Relaxed structures: KLaTi2O6

A uniaxial stress strained KLaTi2O6 along [010]. Positive strain is tensile. Indices refer to the conventional cell of the ordered crystal (C2/m). The atoms and the rest of the lattice relaxed, so that the only stress is the imposed one.

KLaTi2O6 (C2/m), -2% uniaxial strain along [010], relaxed in r2SCAN:
{"group": "C2/m", "cell": {"a": 11.453, "b": 5.304, "c": 5.928, "beta": 111.81}, "sites": [["K", "2a", 0, 0, 0], ["La", "2d", 0, 0.5, 0.5], ["O", "4i", 0.1305, 0.5, 0.2599], ["O", "8j", 0.1471, 0.2523, 0.8222], ["Ti", "4i", 0.2215, 0.5, 0.0796]]}

KLaTi2O6 (C2/m), -2% uniaxial strain along [010], relaxed in PBEsol:
{"group": "C2/m", "cell": {"a": 11.391, "b": 5.28, "c": 5.893, "beta": 111.88}, "sites": [["K", "2a", 0, 0, 0], ["La", "2d", 0, 0.5, 0.5], ["O", "4i", 0.1301, 0.5, 0.261], ["O", "8j", 0.1463, 0.2523, 0.8213], ["Ti", "4i", 0.2211, 0.5, 0.0791]]}

KLaTi2O6 (C2/m), -1% uniaxial strain along [010], relaxed in r2SCAN:
{"group": "C2/m", "cell": {"a": 11.424, "b": 5.358, "c": 5.916, "beta": 111.79}, "sites": [["K", "2a", 0, 0, 0], ["La", "2d", 0, 0.5, 0.5], ["O", "4i", 0.1315, 0.5, 0.2604], ["O", "8j", 0.147, 0.2528, 0.8221], ["Ti", "4i", 0.2223, 0.5, 0.0793]]}

KLaTi2O6 (C2/m), -1% uniaxial strain along [010], relaxed in PBEsol:
{"group": "C2/m", "cell": {"a": 11.361, "b": 5.334, "c": 5.881, "beta": 111.86}, "sites": [["K", "2a", 0, 0, 0], ["La", "2d", 0, 0.5, 0.5], ["O", "4i", 0.1311, 0.5, 0.2616], ["O", "8j", 0.1462, 0.2527, 0.8212], ["Ti", "4i", 0.2219, 0.5, 0.0789]]}

KLaTi2O6 (C2/m), +1% uniaxial strain along [010], relaxed in r2SCAN:
{"group": "C2/m", "cell": {"a": 11.37, "b": 5.467, "c": 5.89, "beta": 111.78}, "sites": [["K", "2a", 0, 0, 0], ["La", "2d", 0, 0.5, 0.5], ["O", "4i", 0.1335, 0.5, 0.2615], ["O", "8j", 0.1467, 0.2537, 0.8218], ["Ti", "4i", 0.2239, 0.5, 0.0791]]}

KLaTi2O6 (C2/m), +1% uniaxial strain along [010], relaxed in PBEsol:
{"group": "C2/m", "cell": {"a": 11.306, "b": 5.442, "c": 5.856, "beta": 111.85}, "sites": [["K", "2a", 0, 0, 0], ["La", "2d", 0, 0.5, 0.5], ["O", "4i", 0.1333, 0.5, 0.2631], ["O", "8j", 0.1459, 0.2537, 0.821], ["Ti", "4i", 0.2236, 0.5, 0.0788]]}

KLaTi2O6 (C2/m), +2% uniaxial strain along [010], relaxed in r2SCAN:
{"group": "C2/m", "cell": {"a": 11.345, "b": 5.521, "c": 5.877, "beta": 111.78}, "sites": [["K", "2a", 0, 0, 0], ["La", "2d", 0, 0.5, 0.5], ["O", "4i", 0.1346, 0.5, 0.2621], ["O", "8j", 0.1466, 0.2541, 0.8216], ["Ti", "4i", 0.2247, 0.5, 0.0791]]}

KLaTi2O6 (C2/m), +2% uniaxial strain along [010], relaxed in PBEsol:
{"group": "C2/m", "cell": {"a": 11.281, "b": 5.496, "c": 5.843, "beta": 111.85}, "sites": [["K", "2a", 0, 0, 0], ["La", "2d", 0, 0.5, 0.5], ["O", "4i", 0.1344, 0.5, 0.2638], ["O", "8j", 0.1458, 0.2542, 0.8209], ["Ti", "4i", 0.2244, 0.5, 0.0788]]}

KLaTi2O6 (C2/m), +2% uniaxial strain along [010], relaxed in r2SCAN+D3(BJ)-ATM:
{"group": "C2/m", "cell": {"a": 11.328, "b": 5.508, "c": 5.861, "beta": 111.79}, "sites": [["K", "2a", 0, 0, 0], ["La", "2d", 0, 0.5, 0.5], ["O", "4i", 0.1347, 0.5, 0.2631], ["O", "8j", 0.1463, 0.2538, 0.8216], ["Ti", "4i", 0.2247, 0.5, 0.0793]]}

KLaTi2O6 (C2/m), +2% uniaxial strain along [010], other dimensions held, relaxed in r2SCAN:
{"group": "C2/m", "cell": {"a": 11.396, "b": 5.521, "c": 5.903, "beta": 111.78}, "sites": [["K", "2a", 0, 0, 0], ["La", "2d", 0, 0.5, 0.5], ["O", "4i", 0.1339, 0.5, 0.2601], ["O", "8j", 0.147, 0.2543, 0.8217], ["Ti", "4i", 0.2243, 0.5, 0.0787]]}

KLaTi2O6 (C2/m), +2% uniaxial strain along [010], other dimensions held, relaxed in PBEsol:
{"group": "C2/m", "cell": {"a": 11.333, "b": 5.496, "c": 5.869, "beta": 111.85}, "sites": [["K", "2a", 0, 0, 0], ["La", "2d", 0, 0.5, 0.5], ["O", "4i", 0.134, 0.5, 0.2623], ["O", "8j", 0.1462, 0.2544, 0.8211], ["Ti", "4i", 0.2241, 0.5, 0.0785]]}
